Relaxed structures from a DFT study of atomic Cl adsorbed on Si-terminated tetragonal MoSi2(112) precovered with 16.9 Si per nm²

They can include metastable forms and reference structures, such as a clean host or a free molecule. Learned potentials proposed many of the starting structures, and made any amorphous part.

A slab (ClMo24Si81), relaxed in rev-vdW-DF2 with the first 48 atoms held:
106
Lattice="12.8556 0 0 -3.222 9.6417 0 0 0 27.5" pbc="T T F"
Si 3.178 3.18 6
Si 9.606 3.18 6
Si -0.039 6.394 6
Si 6.389 6.394 6
Si 3.172 9.608 6
Si 9.6 9.608 6
Si 5.609 2.397 6.673
Si 12.036 2.397 6.673
Si 2.392 5.611 6.673
Si 8.82 5.611 6.673
Si -0.825 8.825 6.673
Si 5.603 8.825 6.673
Mo 1.581 1.583 7.321
Mo 8.009 1.583 7.321
Mo 4.793 4.797 7.321
Mo 11.22 4.797 7.321
Mo 1.576 8.011 7.321
Mo 8.004 8.011 7.321
Si 3.982 0.769 7.968
Si 10.41 0.769 7.968
Si 0.765 3.983 7.968
Si 7.193 3.983 7.968
Si 3.977 7.197 7.968
Si 10.404 7.197 7.968
Si 3.196 3.199 8.641
Si 9.624 3.199 8.641
Si -0.02 6.413 8.641
Si 6.407 6.413 8.641
Si 3.191 9.627 8.641
Si 9.619 9.627 8.641
Mo 5.597 2.385 9.289
Mo 12.024 2.385 9.289
Mo 2.38 5.599 9.289
Mo 8.808 5.599 9.289
Mo -0.836 8.813 9.289
Mo 5.591 8.813 9.289
Si 1.57 1.571 9.937
Si 7.997 1.571 9.937
Si 4.781 4.785 9.937
Si 11.209 4.785 9.937
Si 1.564 7.999 9.937
Si 7.992 7.999 9.937
Si 4 0.787 10.609
Si 10.428 0.787 10.609
Si 0.784 4.001 10.609
Si 7.212 4.001 10.609
Si 3.995 7.215 10.609
Si 10.423 7.215 10.609
Mo 3.181 3.184 11.289
Mo 9.599 3.179 11.285
Mo -0.012 6.389 11.299
Mo 6.416 6.424 11.291
Mo 3.162 9.63 11.271
Mo 9.621 9.634 11.282
Si 5.573 2.412 11.892
Si 12.024 2.411 11.899
Si 2.378 5.605 11.919
Si -0.818 8.788 11.928
Si 5.597 8.826 11.925
Si 8.829 5.584 11.998
Si 1.632 7.978 12.488
Si 8.019 8.09 12.48
Si 1.6 1.594 12.569
Si 7.992 1.603 12.602
Si 4.778 4.826 12.603
Si 11.152 4.78 12.729
Mo 10.404 0.853 13.228
Mo 7.1 3.987 13.224
Mo -2.366 7.241 13.197
Mo 4.009 7.25 13.157
Mo 4.048 0.732 13.304
Mo 0.809 3.96 13.282
Si 6.682 6.418 13.789
Si 3.19 9.568 13.77
Si 9.533 9.584 13.839
Si 3.206 3.164 13.85
Si 9.439 3.198 13.87
Si 0.025 6.377 13.88
Si 11.63 2.928 14.539
Si 5.946 2.165 14.636
Si 2.907 5.397 14.554
Si -1.13 9.302 14.58
Si 5.377 9.446 14.681
Si 8.703 7.346 14.977
Si 1.241 8.272 14.967
Si 1.203 2.545 15.443
Si 5.983 4.667 15.495
Si 11.079 0.067 15.587
Si 5.181 6.963 15.587
Si -1.722 6.522 15.656
Si 3.434 1.624 15.762
Si 8.169 3.829 15.869
Si 0.479 4.905 15.972
Si 3.042 7.639 16.435
Si -0.675 8.44 16.735
Si -0.359 1.384 16.92
Si 6.848 2.114 16.88
Si 11.585 3.561 16.911
Si 4.692 3.284 16.999
Si 9.766 5.123 17.021
Si 2.596 5.32 16.96
Si 6.501 8.351 17.005
Si 4.424 9.546 16.955
Si 8.7 7.266 17.411
Si -2.619 9.081 17.926
Cl -2.348 9.194 20.003

A slab (ClMo24Si81), relaxed in rev-vdW-DF2 with the first 48 atoms held:
106
Lattice="12.8556 0 0 -3.222 9.6417 0 0 0 27.5" pbc="T T F"
Si 3.178 3.18 6
Si 9.606 3.18 6
Si -0.039 6.394 6
Si 6.389 6.394 6
Si 3.172 9.608 6
Si 9.6 9.608 6
Si 5.609 2.397 6.673
Si 12.036 2.397 6.673
Si 2.392 5.611 6.673
Si 8.82 5.611 6.673
Si -0.825 8.825 6.673
Si 5.603 8.825 6.673
Mo 1.581 1.583 7.321
Mo 8.009 1.583 7.321
Mo 4.793 4.797 7.321
Mo 11.22 4.797 7.321
Mo 1.576 8.011 7.321
Mo 8.004 8.011 7.321
Si 3.982 0.769 7.968
Si 10.41 0.769 7.968
Si 0.765 3.983 7.968
Si 7.193 3.983 7.968
Si 3.977 7.197 7.968
Si 10.404 7.197 7.968
Si 3.196 3.199 8.641
Si 9.624 3.199 8.641
Si -0.02 6.413 8.641
Si 6.407 6.413 8.641
Si 3.191 9.627 8.641
Si 9.619 9.627 8.641
Mo 5.597 2.385 9.289
Mo 12.024 2.385 9.289
Mo 2.38 5.599 9.289
Mo 8.808 5.599 9.289
Mo -0.836 8.813 9.289
Mo 5.591 8.813 9.289
Si 1.57 1.571 9.937
Si 7.997 1.571 9.937
Si 4.781 4.785 9.937
Si 11.209 4.785 9.937
Si 1.564 7.999 9.937
Si 7.992 7.999 9.937
Si 4 0.787 10.609
Si 10.428 0.787 10.609
Si 0.784 4.001 10.609
Si 7.212 4.001 10.609
Si 3.995 7.215 10.609
Si 10.423 7.215 10.609
Mo 3.193 3.195 11.326
Mo 9.601 3.178 11.29
Mo -0.005 6.382 11.317
Mo 6.411 6.421 11.316
Mo 3.162 9.619 11.284
Mo 9.619 9.636 11.277
Si 5.578 2.403 11.884
Si 12.005 2.409 11.895
Si 2.384 5.604 11.888
Si -0.809 8.785 11.895
Si 5.585 8.813 11.926
Si 8.841 5.58 11.982
Si 1.6 1.586 12.487
Si 1.634 7.973 12.536
Si 8.009 8.079 12.472
Si 7.991 1.591 12.597
Si 4.806 4.835 12.597
Si 11.159 4.788 12.725
Mo 10.382 0.84 13.232
Mo 7.129 3.964 13.215
Mo 4.008 7.23 13.223
Mo -2.35 7.263 13.205
Mo 4.05 0.726 13.307
Mo 0.82 3.938 13.321
Si 9.457 3.183 13.848
Si 6.785 6.382 13.815
Si 3.187 9.53 13.786
Si 9.454 9.561 13.813
Si 3.174 3.101 13.903
Si 0.04 6.426 13.873
Si 2.727 5.408 14.498
Si -1.172 9.257 14.475
Si 5.984 2.102 14.578
Si 11.623 2.934 14.584
Si 5.43 9.386 14.715
Si 8.732 7.346 15.023
Si 1.117 1.99 15.146
Si 1.077 8.382 15.146
Si 6.052 4.623 15.467
Si 11.074 0.03 15.618
Si 5.385 6.918 15.63
Si -1.679 6.464 15.664
Si 0.371 4.867 15.837
Si 3.421 1.497 15.885
Si 8.236 3.895 15.888
Si 3.15 7.561 16.002
Si 3.919 3.848 16.197
Si 7.078 2.013 16.736
Si -0.887 8.506 16.685
Si 11.646 3.448 16.937
Si 4.48 9.423 16.945
Si -0.308 1.253 16.983
Si 2.371 5.503 17.015
Si 9.852 5.113 17.1
Si 6.596 8.302 17.105
Si 8.879 7.337 17.462
Si -2.533 9.122 18.348
Cl 6.127 2.653 18.514

A slab (ClMo24Si81), relaxed in rev-vdW-DF2 with the first 48 atoms held:
106
Lattice="12.8556 0 0 -3.222 9.6417 0 0 0 27.5" pbc="T T F"
Si 3.178 3.18 6
Si 9.606 3.18 6
Si -0.039 6.394 6
Si 6.389 6.394 6
Si 3.172 9.608 6
Si 9.6 9.608 6
Si 5.609 2.397 6.673
Si 12.036 2.397 6.673
Si 2.392 5.611 6.673
Si 8.82 5.611 6.673
Si -0.825 8.825 6.673
Si 5.603 8.825 6.673
Mo 1.581 1.583 7.321
Mo 8.009 1.583 7.321
Mo 4.793 4.797 7.321
Mo 11.22 4.797 7.321
Mo 1.576 8.011 7.321
Mo 8.004 8.011 7.321
Si 3.982 0.769 7.968
Si 10.41 0.769 7.968
Si 0.765 3.983 7.968
Si 7.193 3.983 7.968
Si 3.977 7.197 7.968
Si 10.404 7.197 7.968
Si 3.196 3.199 8.641
Si 9.624 3.199 8.641
Si -0.02 6.413 8.641
Si 6.407 6.413 8.641
Si 3.191 9.627 8.641
Si 9.619 9.627 8.641
Mo 5.597 2.385 9.289
Mo 12.024 2.385 9.289
Mo 2.38 5.599 9.289
Mo 8.808 5.599 9.289
Mo -0.836 8.813 9.289
Mo 5.591 8.813 9.289
Si 1.57 1.571 9.937
Si 7.997 1.571 9.937
Si 4.781 4.785 9.937
Si 11.209 4.785 9.937
Si 1.564 7.999 9.937
Si 7.992 7.999 9.937
Si 4 0.787 10.609
Si 10.428 0.787 10.609
Si 0.784 4.001 10.609
Si 7.212 4.001 10.609
Si 3.995 7.215 10.609
Si 10.423 7.215 10.609
Mo 3.186 3.19 11.297
Mo 9.605 3.181 11.277
Mo -0.002 6.386 11.3
Mo 6.408 6.42 11.307
Mo 3.169 9.628 11.293
Mo 9.611 9.631 11.252
Si 5.571 2.412 11.893
Si 12.028 2.416 11.897
Si 2.378 5.605 11.937
Si -0.812 8.78 11.889
Si 5.593 8.819 11.918
Si 8.846 5.58 11.986
Si 1.629 7.974 12.534
Si 8.019 8.075 12.478
Si 1.578 1.593 12.57
Si 8.004 1.603 12.587
Si 4.79 4.833 12.634
Si 11.176 4.785 12.735
Mo 10.396 0.853 13.206
Mo 7.126 3.973 13.213
Mo -2.355 7.246 13.175
Mo 4.023 7.272 13.238
Mo 4.019 0.727 13.259
Mo 0.825 3.957 13.281
Si 9.488 3.199 13.837
Si 6.754 6.394 13.809
Si 3.134 9.571 13.843
Si 9.468 9.577 13.8
Si 3.229 3.129 13.858
Si 0.035 6.393 13.893
Si -1.213 9.338 14.421
Si 5.86 2.193 14.545
Si 11.668 2.924 14.56
Si 2.9 5.365 14.574
Si 5.437 9.358 14.619
Si 8.753 7.333 14.976
Si 1.054 8.392 15.071
Si 1.251 2.618 15.513
Si 6.051 4.592 15.505
Si 11.103 0.088 15.592
Si 5.319 6.852 15.635
Si -1.686 6.582 15.664
Si 3.406 1.47 15.789
Si 8.267 3.85 15.818
Si 0.495 4.958 16
Si 3.09 7.641 16.056
Si -0.864 8.705 16.64
Si 5.07 2.861 16.83
Si 4.518 9.485 16.839
Si 11.619 3.534 16.922
Si -0.28 1.345 16.95
Si 9.824 5.161 17.017
Si 2.625 5.42 16.959
Si 6.585 8.308 17.024
Si 7.29 2.123 17.186
Si 8.858 7.363 17.409
Si -2.562 9.171 18.287
Cl 8.061 2.646 19.088

A slab (Mo24Si81), relaxed in rev-vdW-DF2 with the first 48 atoms held:
105
Lattice="12.8556 0 0 -3.222 9.6417 0 0 0 27.5" pbc="T T F"
Si 3.178 3.18 6
Si 9.606 3.18 6
Si -0.039 6.394 6
Si 6.389 6.394 6
Si 3.172 9.608 6
Si 9.6 9.608 6
Si 5.609 2.397 6.673
Si 12.036 2.397 6.673
Si 2.392 5.611 6.673
Si 8.82 5.611 6.673
Si -0.825 8.825 6.673
Si 5.603 8.825 6.673
Mo 1.581 1.583 7.321
Mo 8.009 1.583 7.321
Mo 4.793 4.797 7.321
Mo 11.22 4.797 7.321
Mo 1.576 8.011 7.321
Mo 8.004 8.011 7.321
Si 3.982 0.769 7.968
Si 10.41 0.769 7.968
Si 0.765 3.983 7.968
Si 7.193 3.983 7.968
Si 3.977 7.197 7.968
Si 10.404 7.197 7.968
Si 3.196 3.199 8.641
Si 9.624 3.199 8.641
Si -0.02 6.413 8.641
Si 6.407 6.413 8.641
Si 3.191 9.627 8.641
Si 9.619 9.627 8.641
Mo 5.597 2.385 9.289
Mo 12.024 2.385 9.289
Mo 2.38 5.599 9.289
Mo 8.808 5.599 9.289
Mo -0.836 8.813 9.289
Mo 5.591 8.813 9.289
Si 1.57 1.571 9.937
Si 7.997 1.571 9.937
Si 4.781 4.785 9.937
Si 11.209 4.785 9.937
Si 1.564 7.999 9.937
Si 7.992 7.999 9.937
Si 4 0.787 10.609
Si 10.428 0.787 10.609
Si 0.784 4.001 10.609
Si 7.212 4.001 10.609
Si 3.995 7.215 10.609
Si 10.423 7.215 10.609
Mo 3.184 3.183 11.292
Mo 9.602 3.18 11.284
Mo -0.007 6.389 11.303
Mo 6.41 6.423 11.296
Mo 3.162 9.625 11.271
Mo 9.618 9.633 11.263
Si 5.577 2.41 11.888
Si 12.023 2.415 11.897
Si 2.38 5.606 11.922
Si -0.808 8.784 11.909
Si 5.592 8.823 11.924
Si 8.841 5.58 11.992
Si 1.631 7.973 12.53
Si 8.018 8.084 12.472
Si 1.59 1.595 12.563
Si 7.992 1.599 12.605
Si 4.784 4.824 12.621
Si 11.163 4.782 12.737
Mo 10.404 0.855 13.217
Mo 7.116 3.981 13.211
Mo -2.358 7.248 13.188
Mo 4.014 7.249 13.189
Mo 4.058 0.735 13.307
Mo 0.817 3.958 13.28
Si 6.728 6.407 13.787
Si 3.184 9.549 13.78
Si 9.485 9.573 13.81
Si 3.216 3.146 13.854
Si 9.454 3.197 13.873
Si 0.038 6.385 13.895
Si 11.647 2.914 14.547
Si 2.898 5.374 14.543
Si -1.184 9.354 14.463
Si 5.962 2.158 14.623
Si 5.405 9.451 14.659
Si 8.73 7.348 14.98
Si 1.098 8.348 15.077
Si 1.215 2.531 15.443
Si 6.029 4.646 15.486
Si 11.099 0.082 15.596
Si 5.314 6.943 15.606
Si -1.702 6.545 15.667
Si 3.44 1.583 15.787
Si 8.213 3.843 15.886
Si 0.501 4.897 15.983
Si 3.111 7.603 16.187
Si -0.854 8.619 16.651
Si -0.278 1.319 16.949
Si 6.883 2.099 16.863
Si 11.624 3.508 16.916
Si 2.636 5.347 16.946
Si 4.465 9.522 16.893
Si 4.713 3.278 16.959
Si 9.815 5.137 17.046
Si 6.575 8.352 17.044
Si 8.85 7.362 17.416
Si -2.547 9.149 18.282
